Relaxed structures: R-3m RbLuO2(0001) on R-3m YOF(0001)

4 cells of RbLuO2(0001) on 3 of YOF(0001), with [11-20] along [10-10]; the film is strained by −2.6% and −2.6% in the plane and +1.1% along its normal. The learned potential PET-MAD placed the film on the substrate, for up to three pairs of terminations. DFT then relaxed up to 6 Å on each side of the interface, with the rest of the substrate held and the rest of the film rigid, and the same atoms of each slab alone.

The interface (18 F, 12 Lu, 42 O, 12 Rb and 18 Y atoms), relaxed in r2SCAN+rVV10:
102
Lattice="0 6.5576 0 -5.6791 -3.2788 0 0 0 53.76" pbc="T T F"
F -3.784 -2.182 7.287
F -5.676 1.097 7.287
F -1.891 1.097 7.287
Y -1.893 -1.093 8.349
Y -3.786 2.186 8.349
Y 0 2.185 8.349
O -3.784 0 8.92
O -5.678 3.279 8.92
O -1.892 3.279 8.92
O -1.893 -1.092 10.605
O -3.786 2.186 10.605
O 0.001 2.186 10.605
Y -3.787 0.001 11.168
Y -0.001 0.001 11.168
Y -1.894 3.279 11.168
F -3.786 -2.186 12.227
F -1.893 1.093 12.227
F 0 4.372 12.227
F -3.786 0 13.583
F 0 0 13.583
F -1.893 3.279 13.583
Y -3.786 -2.186 14.63
Y -1.893 1.093 14.63
Y 0 4.372 14.63
O -1.893 -1.093 15.185
O -3.786 2.186 15.185
O 0 2.186 15.185
O -3.786 -2.186 16.902
O -1.893 1.093 16.902
O 0 4.372 16.902
Y -1.893 -1.093 17.458
Y -3.786 2.186 17.458
Y 0 2.186 17.458
F -3.786 0 18.504
F 0 0 18.504
F -1.893 3.279 18.504
F -3.786 2.182 19.871
F 0 2.183 19.87
F -1.893 5.46 19.872
Y -3.787 -0.007 20.917
Y -5.677 3.269 20.916
Y -1.891 3.277 20.916
O -5.675 1.085 21.482
O -1.89 1.088 21.476
O -3.79 4.366 21.48
O -3.782 -0.009 23.168
O -5.678 3.263 23.169
O -1.894 3.279 23.159
Y -5.674 1.08 23.741
Y -1.888 1.092 23.717
Y -3.794 4.362 23.73
F -3.754 2.175 24.793
F -0.021 2.181 24.776
F -1.899 5.44 24.799
Rb -2.22 3.596 27.446
Rb -2.321 0.334 27.459
O -4 0.321 29.348
O -1.257 1.962 29.256
O -3.986 3.599 29.333
O -1.258 5.242 29.252
Lu -0.237 0.322 30.349
Lu -0.241 3.6 30.366
Lu -3.103 -1.319 30.485
Lu -3.103 1.962 30.488
O -5.017 -1.32 31.539
O -5.018 1.963 31.54
O -2.116 0.321 31.579
O -2.12 3.6 31.586
Rb -4.039 0.321 33.678
Rb -1.2 1.96 33.678
Rb -4.039 3.599 33.678
Rb -1.2 5.239 33.678
O -3.092 -1.318 35.795
O -0.253 0.321 35.795
O -3.092 1.961 35.795
O -0.253 3.6 35.795
Lu -4.986 -1.319 36.938
Lu -2.146 0.321 36.938
Lu -4.986 1.96 36.938
Lu -2.146 3.6 36.938
O -4.04 0.321 38.081
O -1.2 1.961 38.081
O -4.04 3.6 38.081
O -1.2 5.239 38.081
Rb -3.093 -1.319 40.197
Rb -0.253 0.321 40.197
Rb -3.093 1.96 40.197
Rb -0.253 3.6 40.197
O -4.963 -1.321 42.286
O -2.169 0.319 42.255
O -4.963 1.958 42.286
O -2.169 3.598 42.255
Lu -1.191 1.958 43.407
Lu -1.191 5.237 43.407
Lu -4.054 0.318 43.506
Lu -4.054 3.597 43.506
O -0.297 0.319 44.547
O -0.297 3.598 44.547
O -3.045 -1.32 44.616
O -3.045 1.959 44.616
Rb -2.065 0.321 46.514
Rb -2.065 3.599 46.514

The strained slab of R-3m RbLuO2(0001) alone (12 Lu, 24 O and 12 Rb atoms), relaxed in r2SCAN+rVV10:
48
Lattice="0 6.5576 0 -5.6791 -3.2788 0 0 0 33.6" pbc="T T F"
Rb -2.262 0.298 7.313
Rb -2.262 3.576 7.313
O -1.264 1.938 9.117
O -1.264 5.217 9.117
O -3.999 0.299 9.203
O -3.999 3.578 9.203
Lu -0.245 0.299 10.224
Lu -0.245 3.578 10.224
Lu -3.111 -1.34 10.347
Lu -3.111 1.938 10.347
O -5.024 -1.34 11.404
O -2.124 0.299 11.446
O -5.024 1.938 11.404
O -2.124 3.578 11.446
Rb -4.046 0.299 13.541
Rb -1.207 1.938 13.541
Rb -4.046 3.578 13.541
Rb -1.207 5.217 13.541
O -3.1 -1.34 15.659
O -0.26 0.299 15.659
O -3.1 1.939 15.659
O -0.26 3.578 15.659
Lu -4.993 -1.341 16.801
Lu -2.153 0.299 16.801
Lu -4.993 1.938 16.801
Lu -2.153 3.578 16.801
O -4.047 0.299 17.944
O -1.207 1.939 17.944
O -4.047 3.578 17.944
O -1.207 5.217 17.944
Rb -3.1 -1.341 20.06
Rb -0.26 0.299 20.06
Rb -3.1 1.938 20.06
Rb -0.26 3.578 20.06
O -4.971 -1.343 22.149
O -2.176 0.297 22.118
O -4.971 1.936 22.149
O -2.176 3.576 22.118
Lu -1.198 1.936 23.27
Lu -1.198 5.215 23.27
Lu -4.061 0.296 23.37
Lu -4.061 3.575 23.37
O -0.304 0.297 24.41
O -0.304 3.576 24.41
O -3.052 -1.342 24.479
O -3.052 1.937 24.479
Rb -2.072 0.299 26.377
Rb -2.072 3.577 26.377
